Relaxed structures from a DFT study of the (103) twin boundary in monoclinic HfO2

They can include metastable forms and reference structures, such as a clean host or a free molecule. Learned potentials proposed many of the starting structures, and made any amorphous part.

One form of the boundary (76 Hf and 152 O atoms), relaxed in r2SCAN:
228
Lattice="5.1817 0 0 0 17.0321 0 1.4925 7.3139 31.1865" pbc="T T T"
Hf 0.217 13.018 0.143
O 3.548 5.414 0.2
O 3.913 8.329 0.182
O 0.917 0.67 0.582
Hf 2.801 10.131 0.621
O 1.317 14.798 0.6
Hf 2.377 2.051 0.933
O 4.207 11.58 1.022
O 3.829 14.434 1.016
O 1.652 6.715 1.34
O 1.27 3.818 1.368
Hf 4.971 16.202 1.43
Hf 0.223 8.119 1.718
O 3.511 0.543 1.788
O 3.924 3.452 1.764
Hf 2.831 5.253 2.221
O 1.307 9.959 2.153
O 0.949 12.84 2.166
O 3.846 9.58 2.507
O 4.245 6.658 2.563
Hf 2.366 14.222 2.556
O 1.645 1.861 2.937
Hf 4.955 11.366 2.974
O 1.258 15.956 2.985
Hf 0.24 3.3 3.325
O 3.919 15.643 3.385
O 3.569 12.82 3.479
O 1.339 5.077 3.706
O 0.999 7.948 3.657
Hf 2.81 17.454 3.778
Hf 2.371 9.36 4.022
O 3.873 4.681 4.116
O 4.23 1.834 4.178
O 1.263 11.156 4.522
Hf 5.027 6.455 4.598
O 1.506 13.956 4.64
O 3.691 8.037 4.865
O 3.908 10.773 4.868
Hf 5.345 15.43 4.924
O 1.007 3.143 5.296
O 1.298 17.127 5.298
Hf 2.79 12.509 5.429
Hf 2.44 4.585 5.743
O 3.827 16.921 5.678
O 3.917 14.237 5.939
O 1.405 6.367 5.983
O 1.558 9.068 6.009
Hf 4.98 1.698 6.175
Hf 5.364 10.462 6.345
O 3.956 6.009 6.357
O 3.718 3.195 6.688
Hf 2.858 7.667 6.731
O 1.694 11.733 7.125
O 4.229 12.093 7.066
O 0.909 15.287 7.126
Hf 2.413 16.808 7.152
O 4.035 9.305 7.388
O 1.417 18.558 7.422
O 1.81 4.381 7.768
Hf 4.647 14.068 7.827
O 3.942 18.056 7.954
Hf 2.809 2.644 8.489
O 3.374 15.478 8.453
O 2.555 6.964 8.714
Hf 3.11 11.179 8.686
O 1.983 9.554 9.214
Hf 1.286 5.552 9.34
O 4.12 12.911 9.404
O 4.508 10.063 9.741
O 1.895 17.832 9.786
O 5.02 6.765 10.039
Hf 3.52 8.306 10.003
O 4.221 3.198 10.054
O 1.687 3.571 10.107
Hf 3.07 16.187 10.437
O 2.203 11.733 10.476
O 1.966 14.538 10.813
Hf 0.559 18.97 10.834
Hf 0.947 10.227 10.991
O 2.018 5.717 11.225
O 4.52 14.894 11.194
O 4.369 17.579 11.174
Hf 3.489 13.11 11.43
O 2.105 8.41 11.478
Hf 3.129 3.984 11.739
O 4.641 8.618 11.849
O 4.921 11.677 11.872
Hf 5.764 6.916 12.233
O 2.236 16.56 12.307
O 2.018 19.279 12.308
O 4.433 5.414 12.531
Hf 0.901 14.981 12.577
O 4.661 19.653 12.669
O 1.714 10.377 12.97
O 2.06 13.222 13.058
Hf 3.55 17.868 13.166
Hf 3.123 8.954 13.374
O 4.595 13.612 13.468
O 4.938 16.48 13.534
O 2.332 4.3 13.683
O 2.02 7.124 13.76
Hf 5.694 11.831 13.849
O 4.672 7.432 14.147
O 4.309 10.376 14.215
Hf 0.974 19.864 14.194
Hf 3.56 5.702 14.585
O 1.691 15.198 14.618
O 2.072 18.098 14.682
O 4.927 4.249 15.027
Hf 3.101 13.776 14.957
O 4.596 18.462 15.075
O 2.404 9.085 15.329
O 2.012 11.995 15.4
Hf 5.71 16.638 15.476
Hf 0.964 7.708 15.711
O 4.662 12.351 15.787
O 4.27 15.261 15.857
O 2.079 5.884 16.112
Hf 3.573 10.57 16.23
O 1.747 20.097 16.159
O 4.602 6.248 16.505
O 4.983 9.148 16.568
Hf 3.114 18.644 16.602
Hf 5.701 4.482 16.992
O 2.366 13.97 16.971
O 2.002 16.914 17.039
Hf 0.98 12.515 17.338
O 4.655 17.222 17.427
O 4.343 20.046 17.503
O 1.736 7.866 17.652
O 2.079 10.734 17.718
Hf 3.551 15.392 17.812
Hf 3.125 6.478 18.02
O 4.614 11.124 18.129
O 4.96 13.969 18.217
O 2.013 4.693 18.518
Hf 5.773 9.365 18.609
O 2.241 18.932 18.656
O 4.656 5.067 18.878
O 4.438 7.786 18.879
Hf 0.91 17.43 18.953
O 1.753 12.669 19.315
O 2.033 15.728 19.338
Hf 3.546 20.362 19.448
O 4.569 15.936 19.708
Hf 3.185 11.236 19.756
O 2.305 6.767 20.013
O 2.154 9.452 19.992
O 4.656 18.629 19.961
Hf 5.727 14.119 20.196
Hf 6.116 5.376 20.352
O 4.708 9.808 20.373
Hf 3.605 8.159 20.75
O 4.472 12.613 20.71
O 1.655 17.581 21.147
O 4.987 20.775 21.08
O 2.454 21.148 21.133
Hf 3.154 16.04 21.184
O 4.78 6.514 21.4
O 2.166 14.283 21.446
O 2.554 11.435 21.782
Hf 5.388 18.794 21.846
O 4.691 14.792 21.973
Hf 3.564 13.167 22.501
O 4.119 17.382 22.472
O 3.3 8.868 22.734
Hf 3.866 21.702 22.698
O 2.732 6.29 23.233
Hf 2.027 10.278 23.36
O 4.864 19.965 23.418
O 5.258 5.788 23.764
O 2.639 15.041 23.798
Hf 4.261 7.538 24.035
O 5.765 9.059 24.061
O 2.445 12.253 24.12
O 4.98 12.613 24.062
Hf 3.817 16.679 24.456
O 2.956 21.151 24.498
Hf 1.31 13.884 24.841
O 2.718 18.337 24.83
Hf 1.694 22.648 25.011
O 2.757 10.109 25.248
O 5.117 15.278 25.177
O 5.269 17.979 25.204
Hf 4.234 19.761 25.444
O 2.847 7.425 25.509
Hf 3.884 11.837 25.758
O 5.376 7.219 25.889
O 5.667 21.203 25.89
Hf 1.329 8.916 26.263
O 2.767 13.573 26.318
O 2.983 16.309 26.321
O 5.169 10.39 26.547
Hf 1.647 17.891 26.588
O 5.411 13.19 26.665
O 2.444 22.512 27.009
O 2.801 19.665 27.071
Hf 4.303 14.986 27.165
Hf 3.865 6.892 27.409
O 5.675 16.398 27.529
O 5.335 19.269 27.48
O 3.105 11.526 27.708
O 2.755 8.703 27.801
Hf 6.434 21.046 27.861
O 5.416 8.39 28.202
Hf 1.72 12.98 28.212
O 5.03 22.485 28.25
Hf 4.308 10.124 28.631
O 2.429 17.688 28.623
O 2.828 14.766 28.679
O 5.725 11.506 29.02
O 5.368 14.387 29.034
Hf 3.843 19.093 28.965
O 2.75 20.894 29.422
O 3.164 23.803 29.398
Hf 6.451 16.227 29.468
Hf 1.703 8.144 29.757
O 5.022 17.631 29.847
O 5.404 20.528 29.819
O 2.845 9.912 30.17
O 2.467 12.766 30.165
Hf 4.298 22.295 30.253
O 5.357 9.548 30.586
Hf 3.873 14.215 30.565
O 5.757 23.676 30.604
Hf 6.458 11.328 31.043
O 2.762 16.017 31.005
O 3.126 18.932 30.986

One form of the boundary (80 Hf and 160 O atoms), relaxed in r2SCAN:
240
Lattice="5.1817 0 0 0 17.0321 0 -1.9141 4.2933 32.8198" pbc="T T T"
O 3.562 5.46 0.155
O 3.927 8.331 0.209
Hf 0.188 13.014 0.218
O 0.932 0.663 0.567
O 1.319 14.784 0.647
Hf 2.801 10.102 0.677
Hf 2.385 2.035 0.906
O 4.229 11.492 1.043
O 3.842 14.42 1.024
O 1.302 3.853 1.309
O 1.684 6.764 1.339
Hf 4.945 16.219 1.451
O 3.956 3.482 1.683
Hf 0.237 8.143 1.728
O 3.528 0.584 1.804
Hf 2.859 5.284 2.116
O 1.327 9.901 2.197
O 0.912 12.809 2.2
O 4.28 6.689 2.598
O 3.85 9.525 2.597
Hf 2.332 14.247 2.584
O 1.636 1.904 2.903
Hf 4.944 11.341 3.036
O 1.234 16.043 2.979
Hf 0.231 3.276 3.21
O 3.486 12.726 3.428
O 3.873 15.628 3.363
O 1.361 5.048 3.645
O 1.044 7.918 3.76
Hf 2.747 17.419 3.842
O 3.905 4.718 4.002
O 4.115 1.971 4.121
Hf 2.418 9.332 4.151
O 1.514 14.058 4.535
Hf -0.08 6.441 4.581
O 1.261 11.017 4.569
O 3.932 10.735 4.927
Hf 0.118 15.538 4.972
O 3.7 7.935 5.059
O 1.186 17.342 5.246
O 0.985 3.13 5.291
Hf 2.493 4.447 5.438
Hf 2.68 12.558 5.396
O 3.827 16.987 5.583
O 3.941 14.111 5.873
Hf -0.247 1.615 5.994
O 1.486 6.123 6.096
O 4.039 5.806 6.328
O 1.618 9.094 6.301
Hf 0.118 10.582 6.482
O 3.634 3.203 6.609
O 1.056 12.415 6.694
Hf 2.914 7.614 6.926
O 0.701 15.233 6.973
O 3.689 11.88 7.156
O 4.216 9.15 7.614
Hf -0.404 13.513 7.626
O -0.102 17.723 7.969
Hf 4.334 4.762 8.083
O 0.393 3.207 8.507
O 3.309 6.512 8.647
Hf 1.139 16.285 8.609
O 0.596 11.309 8.92
O 3.02 3.6 9.044
Hf 4.085 1.881 9.337
O 3.339 13.937 9.25
O 0.696 14.276 9.302
O 2.6 17.436 9.336
Hf 4.484 9.78 9.597
O 0.11 5.335 9.821
O 0.365 8.121 10.048
Hf 1.835 12.592 9.966
Hf 1.411 3.854 10.305
O 3.244 11.245 10.331
O 3.004 8.541 10.42
O 0.367 16.413 10.483
Hf 4.022 6.769 10.694
O 0.302 2.038 10.791
Hf 4.434 14.646 10.951
O 2.617 5.289 11.137
O 2.942 2.233 11.173
O 0.136 10.176 11.501
O 0.385 12.908 11.467
Hf 1.813 17.57 11.541
Hf 1.45 8.616 11.797
O 2.911 13.294 11.844
O 3.152 16.093 11.786
O 0.69 3.971 12.293
O 0.307 6.835 12.309
Hf 4.015 11.496 12.336
Hf 4.44 2.568 12.686
O 2.964 7.238 12.696
O 2.621 10.11 12.724
O 0.036 14.945 12.914
Hf 1.865 5.468 13.113
O 0.38 17.782 13.062
Hf 1.423 13.491 13.396
O 3.285 4.029 13.489
O 2.901 18.085 13.452
O 0.691 8.82 13.839
O 0.302 11.727 13.864
Hf 4.01 16.338 13.854
Hf -0.722 7.417 14.192
O 2.95 12.101 14.243
O 2.592 14.962 14.236
O -0.057 2.677 14.665
O 0.367 5.613 14.66
Hf 1.859 10.275 14.68
O 2.894 5.989 15.045
Hf 1.425 18.338 14.999
O 3.281 8.873 15.07
O 0.666 13.707 15.368
O 0.282 16.559 15.403
Hf 4.007 4.218 15.489
O 2.533 2.835 15.817
Hf -0.74 12.268 15.771
O 2.95 16.924 15.806
O -0.007 7.578 16.212
O 0.367 10.477 16.218
Hf 1.854 15.138 16.253
Hf 1.414 6.188 16.566
O 2.901 10.849 16.602
O 3.275 13.748 16.608
O 0.317 4.401 17.014
Hf 4.007 9.057 17.048
O 0.735 18.49 17.002
Hf -0.739 17.107 17.331
O 2.985 4.766 17.417
O 2.601 7.619 17.452
O -0.013 12.452 17.75
Hf 1.843 2.988 17.821
O 0.374 15.337 17.775
Hf 1.408 11.05 18.14
O 2.901 15.713 18.16
O 3.324 18.648 18.155
O 0.676 6.363 18.584
O 0.318 9.224 18.577
Hf 3.99 13.908 18.627
Hf -0.742 4.987 18.966
O 2.965 9.598 18.956
O 2.577 12.506 18.981
O -0.018 17.297 19.331
O 0.367 3.241 19.368
Hf 1.845 7.834 19.424
Hf 1.403 15.857 19.707
O 2.888 3.544 19.757
O 3.232 6.381 19.906
O 0.647 11.215 20.096
O 0.303 14.087 20.124
Hf -1.172 18.758 20.134
Hf -0.747 9.829 20.484
O 2.96 14.491 20.511
O 2.577 17.354 20.527
O 0.116 5.232 21.034
O 0.357 8.031 20.976
Hf 1.818 12.709 21.023
Hf 1.455 3.756 21.278
O 3.132 11.15 21.319
O 2.882 8.418 21.353
O 0.326 19.093 21.647
O 0.651 16.037 21.682
Hf -1.167 6.68 21.869
O 2.966 19.288 22.029
Hf -0.754 14.557 22.126
O 2.901 4.913 22.336
O 0.264 12.784 22.4
O 0.023 10.081 22.489
Hf 1.857 17.472 22.515
O 2.903 13.204 22.772
Hf 1.432 8.734 22.854
O 3.157 15.991 22.999
Hf -1.217 11.545 23.222
O 0.667 3.889 23.483
O 2.571 7.05 23.518
Hf -0.817 19.445 23.482
O -0.072 7.388 23.569
O 0.248 17.725 23.776
O 2.671 10.017 23.9
Hf 2.128 5.04 24.211
O -0.042 14.813 24.173
O 2.875 18.118 24.312
Hf -1.066 16.563 24.737
O 3.37 3.602 24.851
Hf 3.672 7.813 25.194
O -0.948 12.176 25.205
O -0.421 9.446 25.664
O 2.566 6.092 25.847
Hf 0.353 13.712 25.894
O 2.211 8.91 26.126
O -0.367 18.123 26.211
Hf 3.149 10.744 26.338
O 1.65 12.232 26.519
O -0.771 15.519 26.491
O 1.781 15.202 26.724
Hf 3.515 19.71 26.826
O -0.674 7.215 26.947
O -0.559 4.339 27.237
Hf 0.587 8.768 27.424
Hf 0.774 16.879 27.382
O 2.283 18.196 27.528
O 2.081 3.983 27.574
Hf 3.15 5.787 27.848
O -0.432 13.391 27.761
O -0.664 10.591 27.892
Hf 3.348 14.884 28.239
O 1.754 7.268 28.285
O 2.007 10.309 28.251
Hf 0.849 11.993 28.668
O -0.847 19.355 28.699
O -0.637 16.607 28.818
Hf 0.521 3.906 28.978
O 2.224 13.408 29.06
O 1.907 16.277 29.175
O -0.218 8.599 29.392
O -0.605 5.697 29.457
Hf 3.037 18.05 29.61
O 2.034 5.283 29.841
Hf -1.676 9.984 29.784
O 1.631 19.422 29.917
Hf 0.936 7.078 30.235
O -0.583 11.8 30.223
O -1.013 14.637 30.222
O 2.355 8.517 30.619
O 1.94 11.424 30.623
Hf 0.409 16.042 30.704
O -0.261 20.742 31.015
Hf 3.031 13.183 31.092
O -0.689 17.844 31.136
Hf -1.677 5.106 31.369
O 1.584 14.561 31.48
O 1.966 17.472 31.511
O -0.574 6.905 31.795
O -0.961 9.834 31.777
Hf 0.882 19.291 31.914
Hf 0.467 11.224 32.143
O 1.948 6.541 32.173
O 2.336 20.662 32.253
Hf 3.079 8.311 32.601
O -0.66 12.995 32.611
O -0.294 15.866 32.665

One form of the boundary (76 Hf and 152 O atoms), relaxed in r2SCAN:
228
Lattice="5.1817 0 0 0 17.0321 0 2.4656 -7.2786 31.4288" pbc="T T T"
Hf 2.802 4.469 0.197
O 0.927 13.933 0.181
O 1.33 16.84 0.189
O 3.91 6.274 0.576
O 3.57 9.132 0.558
Hf 0.24 1.596 0.68
Hf 4.975 10.57 0.936
O 1.254 5.928 0.984
O 1.636 3.028 1.063
O 4.231 15.236 1.334
Hf 2.346 7.715 1.406
O 3.848 12.312 1.351
Hf 2.836 -0.348 1.747
O 1.324 11.978 1.759
O 0.958 9.148 1.865
O 3.93 1.438 2.191
O 3.559 4.328 2.173
Hf 0.221 13.794 2.156
Hf 4.974 5.692 2.509
O 1.283 1.017 2.572
O 1.679 15.168 2.573
O 3.844 7.464 2.915
O 4.125 10.328 2.949
Hf 2.423 2.808 3.096
O 1.294 7.168 3.298
Hf 2.768 11.766 3.274
O 1.104 4.413 3.418
O 3.646 -0.554 3.723
O 3.924 13.431 3.677
Hf 5.274 8.892 3.841
O 1.278 13.183 4.053
Hf 5.028 0.941 4.208
O 1.435 10.449 4.296
O 3.993 2.752 4.49
Hf 2.472 14.989 4.534
O 4.226 5.558 4.581
Hf 2.708 6.869 4.73
O 1.333 2.347 4.821
O 1.16 -0.528 5.023
Hf 5.449 4.025 5.304
O 3.701 8.593 5.314
O 3.624 11.529 5.459
O 1.17 8.299 5.612
Hf 5.138 12.938 5.566
O 4.088 14.707 5.825
O 1.589 5.624 5.919
Hf 2.304 10.125 6.132
O 4.379 0.607 6.244
O 1.499 14.328 6.307
Hf 5.433 -1.189 6.731
O 1.042 11.711 6.856
O 5.375 3.188 7.286
Hf 0.976 7.339 7.421
O 4.915 5.818 7.839
O 2.028 9.138 7.899
Hf 4.112 1.599 8.013
O 4.824 14.168 8.232
O 2.328 6.201 8.31
O 5.252 -0.211 8.537
Hf 1.283 4.426 8.562
O 2.794 3.015 8.68
O 2.719 0.09 8.847
Hf 0.971 12.573 8.835
O 5.256 7.997 9.125
O 5.085 10.895 9.312
Hf 3.711 -1.628 9.436
Hf 3.94 6.476 9.602
O 2.426 11.299 9.637
O 2.188 14.102 9.572
O 4.97 1.927 9.859
Hf 1.383 9.489 9.922
O 5.144 4.661 10.084
Hf 1.144 0.381 10.32
O 2.777 7.986 10.388
O 2.492 4.918 10.455
O 5.31 12.956 10.724
O 5.123 -1.328 10.869
Hf 3.646 3.249 10.863
Hf 3.987 11.359 11.037
O 2.284 1.826 11.202
O 2.576 -1.034 11.253
O 5.118 9.559 11.548
O 4.712 6.64 11.567
Hf 1.441 14.231 11.654
O 2.471 9.978 11.919
Hf 1.008 5.267 11.966
O 2.85 12.864 11.979
O 5.485 0.631 12.313
Hf 3.57 8.19 12.35
O 5.079 3.452 12.394
O 2.141 6.758 12.749
Hf 4.073 -0.784 12.781
O 2.56 3.809 12.791
O 4.769 11.564 13.071
O 5.172 -2.576 13.187
Hf 1.461 2.051 13.231
Hf 6.17 10.15 13.439
O 2.52 -2.223 13.586
O 2.895 0.671 13.608
O 5.076 8.345 13.906
O 5.514 5.398 13.958
Hf 3.607 13.003 13.969
Hf 4.039 4.031 14.318
O 2.552 8.728 14.281
O 2.157 11.624 14.321
O 4.797 -0.612 14.748
Hf 1.449 6.943 14.748
O 5.175 2.248 14.765
Hf 6.219 -2.039 15.112
O 2.923 5.564 15.104
O 2.511 2.625 15.161
O 5.449 10.317 15.456
O 5.086 13.219 15.512
Hf 3.612 0.842 15.624
Hf 4.035 8.912 15.804
O 2.561 -3.465 15.916
O 2.198 -0.564 15.973
O 4.724 4.19 16.325
O 5.136 7.128 16.268
Hf 1.428 11.792 16.316
Hf 6.199 2.811 16.681
O 2.472 7.505 16.664
O 2.851 10.365 16.681
O 5.49 -1.871 17.108
O 5.095 1.025 17.147
Hf 3.609 5.723 17.111
Hf 4.04 -3.25 17.46
O 2.571 1.408 17.523
O 2.134 4.356 17.471
O 4.752 9.082 17.821
O 5.127 11.976 17.843
Hf 1.477 -0.397 17.99
Hf 6.186 7.702 18.198
O 2.475 12.33 18.242
O 2.878 -1.811 18.358
O 5.088 5.944 18.638
Hf 3.574 10.538 18.647
O 5.506 2.996 18.68
O 2.568 6.302 19.035
Hf 4.077 1.564 19.079
O 2.162 9.123 19.116
O 4.797 -3.11 19.45
O 5.177 -0.225 19.51
Hf 6.64 4.487 19.463
Hf 6.206 -4.478 19.775
O 2.529 0.195 19.881
O 2.935 3.114 19.862
O 5.363 7.927 20.226
O 5.071 10.787 20.176
Hf 3.66 -1.605 20.392
Hf 4.001 6.505 20.566
O 2.525 11.081 20.56
O 2.337 -3.203 20.705
O 4.87 1.768 21.041
O 5.155 4.835 20.974
Hf 6.503 9.372 21.109
O 2.503 5.093 21.344
Hf 6.264 0.265 21.507
O 2.677 7.826 21.57
O 5.222 -1.546 21.792
Hf 3.707 3.277 21.826
O 5.459 -4.348 21.857
Hf 3.936 11.382 21.992
O 2.562 -1.141 22.116
O 2.391 1.757 22.304
Hf 6.677 -2.819 22.594
O 4.929 9.664 22.582
O 4.853 6.739 22.749
Hf 6.365 5.327 22.866
O 2.395 9.965 22.892
O 5.319 3.553 23.119
O 2.823 -4.415 23.197
Hf 3.536 8.155 23.416
O 5.619 0.616 23.53
O 2.732 3.935 23.59
Hf 6.671 2.415 24.008
O 2.272 6.566 24.142
O 6.606 -1.958 24.573
Hf 2.214 10.942 24.698
O 6.148 -4.574 25.121
O 3.268 9.147 25.185
Hf 5.343 -0.372 25.297
O 6.059 4.13 25.51
O 3.56 -4.953 25.603
O 6.477 1.455 25.816
Hf 2.509 -3.185 25.863
O 4.023 -1.775 25.97
O 3.947 1.16 26.115
Hf 2.199 5.729 26.125
O 6.487 10.281 26.406
O 6.315 7.406 26.608
Hf 4.939 2.884 26.698
O 3.421 4.195 26.847
Hf 5.175 -5.235 26.895
O 3.655 7.001 26.939
O 6.212 -0.696 27.133
Hf 2.619 8.812 27.22
O 6.37 -3.43 27.376
Hf 2.374 0.862 27.588
O 4.001 10.308 27.706
O 3.723 -3.677 27.752
O 6.543 5.341 28.011
O 6.354 2.585 28.131
Hf 4.879 -2.012 28.155
Hf 5.224 6.945 28.332
O 3.523 -0.575 28.48
O 3.803 2.29 28.514
O 5.969 -5.414 28.855
Hf 2.674 4.061 28.92
O 6.364 8.737 28.857
O 3.717 8.316 29.238
Hf 7.426 -4.04 29.273
O 4.088 5.425 29.256
O 6.689 0.606 29.563
O 6.324 -2.224 29.669
Hf 4.811 10.101 29.682
Hf 5.302 2.039 30.023
O 3.417 -5.483 30.095
O 3.8 -2.559 30.078
O 6.393 3.825 30.445
O 6.011 6.726 30.365
Hf 2.673 -0.817 30.493
Hf 7.407 8.158 30.748
O 4.077 0.621 30.871
O 3.737 3.48 30.853
O 6.317 -7.087 31.24
O 6.72 -4.179 31.248
Hf 4.845 5.284 31.232

One form of the boundary (76 Hf and 152 O atoms), relaxed in r2SCAN:
228
Lattice="5.1817 0 0 0 17.0321 0 1.3529 -7.3147 30.9331" pbc="T T T"
Hf 2.779 4.491 0.092
O 1.334 16.852 0.173
O 0.905 13.876 0.261
O 3.892 6.285 0.493
Hf 0.2 1.621 0.575
O 3.593 9.137 0.562
O 1.663 2.991 0.896
O 1.213 5.869 0.861
Hf 4.959 10.561 1.02
Hf 2.388 7.647 1.417
O 4.315 15.288 1.434
O 3.872 12.336 1.503
Hf 2.819 -0.356 1.706
O 1.076 9.198 1.89
O 1.36 11.993 1.908
O 3.896 1.44 2.09
O 3.439 4.398 2.103
Hf 0.248 13.78 2.275
O 1.243 1.038 2.442
Hf 4.931 5.78 2.423
O 1.754 15.109 2.565
O 3.955 7.587 2.846
Hf 2.306 2.869 2.947
O 4.214 10.332 3.057
O 1.31 7.05 3.156
O 0.88 4.314 3.265
Hf 2.832 11.764 3.395
O 3.579 -0.521 3.694
Hf 0.283 8.729 3.71
O 3.931 13.524 3.85
Hf 4.954 0.965 3.968
O 3.807 2.679 4.312
O 1.279 13.272 4.274
O 1.582 10.339 4.369
O 4.11 5.594 4.617
Hf 2.494 15.052 4.551
O 1.216 2.287 4.715
O 1.073 -0.511 4.79
Hf 5.213 3.874 5.125
O 1.376 8.026 5.525
O 3.642 11.588 5.526
Hf 2.802 6.466 5.827
Hf 5.003 13.072 5.777
O 3.89 8.593 6.006
O 4.103 15.032 6.033
O 4.37 0.842 6.076
O 1.55 4.907 6.078
Hf 2.36 10.139 6.179
O 1.636 14.693 6.586
Hf 0.438 -0.619 6.682
O 1.106 11.829 6.791
O 4.748 3.323 7.105
Hf 5.4 7.882 7.235
O 4.233 6.143 7.335
Hf 3.464 1.647 7.719
O 1.457 9.348 7.829
O 4.292 13.381 7.821
O 1.764 6.532 7.88
O 1.863 0.155 7.974
Hf 0.835 4.577 8.125
Hf 3.065 14.942 8.093
O 4.408 -0.48 8.351
O 2.22 3.121 8.365
Hf 0.629 12.328 8.784
O 4.786 7.969 9.139
O 4.627 10.751 9.207
O 1.735 14.058 9.274
Hf 3.357 6.521 9.374
O 4.263 1.838 9.515
O 4.57 4.753 9.642
O 2.031 11.145 9.613
Hf 0.899 9.433 9.973
Hf 5.613 0.24 10.116
O 1.912 5.019 10.072
O 2.27 7.959 10.25
Hf 3.034 3.271 10.503
O 4.943 12.821 10.609
O 4.575 -1.451 10.674
O 1.625 1.869 10.803
O 1.93 -0.917 10.96
Hf 3.549 11.344 10.966
O 4.092 6.564 11.378
Hf 0.932 14.298 11.406
O 4.608 9.499 11.49
Hf 5.622 5.276 11.661
O 2.384 12.867 11.764
O 1.958 9.901 11.854
O 4.829 0.681 11.969
O 4.501 3.496 12.005
Hf 3.034 8.123 12.263
Hf 3.478 -0.852 12.397
O 1.999 3.835 12.422
O 1.538 6.757 12.539
Hf 0.889 2.066 12.854
O 4.633 -2.636 12.965
O 4.218 11.494 12.982
O 2.326 0.706 13.23
O 1.969 -2.206 13.289
Hf 5.636 10.083 13.356
O 4.991 5.336 13.704
O 4.512 8.268 13.793
Hf 3.055 12.997 13.752
Hf 3.461 4.04 14.006
O 1.623 11.577 14.145
O 1.996 8.645 14.17
O 4.223 -0.607 14.395
O 4.605 2.284 14.398
Hf 0.878 6.876 14.583
Hf 5.632 -2.053 14.81
O 1.933 2.662 14.801
O 2.399 5.563 14.875
Hf 3.053 0.856 15.22
O 4.931 10.24 15.34
O 4.534 13.17 15.302
O 2 -3.452 15.631
O 1.603 -0.523 15.593
Hf 3.482 8.862 15.713
O 4.136 4.154 16.058
O 4.601 7.055 16.132
Hf 0.903 11.77 16.123
Hf 5.657 2.841 16.35
O 1.93 7.433 16.535
O 2.311 10.325 16.538
O 4.911 -1.86 16.789
O 4.538 1.072 16.763
Hf 3.074 5.677 16.927
O 2.023 1.449 17.14
Hf 3.48 -3.279 17.181
O 1.543 4.381 17.23
Hf 0.899 -0.366 17.577
O 4.566 11.923 17.644
O 4.209 9.011 17.703
O 2.317 -1.777 17.952
O 1.901 12.353 17.968
Hf 5.646 7.651 18.079
O 4.997 2.961 18.394
O 4.536 5.882 18.512
Hf 3.056 10.57 18.536
Hf 3.5 1.594 18.67
O 2.034 6.222 18.928
O 1.706 9.036 18.964
O 4.577 -0.184 19.08
O 4.15 -3.149 19.169
Hf 0.913 4.442 19.272
O 1.926 0.219 19.443
Hf 5.603 -4.58 19.527
O 2.443 3.153 19.555
Hf 2.985 -1.627 19.967
O 4.605 10.634 19.974
O 4.91 7.848 20.13
O 1.591 -3.104 20.324
O 1.96 11.169 20.259
Hf 3.501 6.446 20.43
O 4.265 1.759 20.683
Hf 0.922 9.478 20.817
O 4.623 4.698 20.861
Hf 5.636 0.284 20.96
O 4.504 -1.428 21.32
O 1.964 4.964 21.292
O 2.272 7.88 21.418
Hf 3.178 3.197 21.559
O 4.8 -4.341 21.659
O 1.908 -1.034 21.726
O 1.748 1.748 21.794
Hf 5.906 -2.611 22.149
O 4.314 6.597 22.568
O 2.126 10.197 22.582
Hf 3.469 -5.224 22.84
Hf 5.7 5.141 22.808
O 4.672 9.562 22.959
O 2.242 -3.663 23.112
O 5.077 0.369 23.104
O 4.77 3.185 23.053
Hf 3.071 8.07 23.214
O 2.302 3.575 23.598
Hf 1.134 1.836 23.698
O 1.786 6.394 23.828
O 5.429 -2.111 24.142
O 4.898 -4.976 24.347
Hf 6.097 10.336 24.251
Hf 4.175 -0.421 24.754
O 2.432 -5.315 24.9
O 2.645 1.124 24.927
O 4.985 4.811 24.855
O 2.165 8.875 24.858
Hf 3.733 3.252 25.106
Hf 1.532 -3.354 25.156
O 2.893 -1.87 25.407
O 5.159 1.691 25.408
Hf 1.322 5.843 25.809
O 5.462 10.229 26.143
O 5.318 7.431 26.218
O 2.425 4.123 26.316
Hf 4.041 -5.335 26.382
O 4.953 -0.622 26.564
O 2.728 7.039 26.621
O 5.256 -3.555 26.659
Hf 1.581 8.752 26.966
O 2.604 -3.807 27.083
Hf 6.252 0.989 27.223
O 2.955 10.239 27.239
Hf 3.702 -2.046 27.539
O 5.655 5.403 27.668
O 5.225 2.668 27.777
O 2.321 -0.614 27.876
Hf 4.229 6.849 27.986
O 2.58 2.13 28.087
O 4.781 -5.392 28.368
Hf 1.603 3.937 28.511
O 5.291 8.68 28.491
Hf 6.286 -4.062 28.658
O 3.096 5.319 28.83
O 2.639 8.277 28.843
O 5.174 -2.276 29.025
O 5.458 0.519 29.043
Hf 3.716 10.073 29.227
O 2.663 -2.619 29.43
O 2.22 -5.57 29.499
Hf 4.146 2.07 29.516
Hf 1.575 -0.844 29.913
O 4.872 6.727 30.037
O 5.322 3.849 30.072
O 2.942 0.581 30.371
O 2.643 3.433 30.44
Hf 6.334 8.097 30.358
O 5.63 -4.159 30.672
O 5.201 -7.134 30.76
Hf 3.755 5.226 30.841
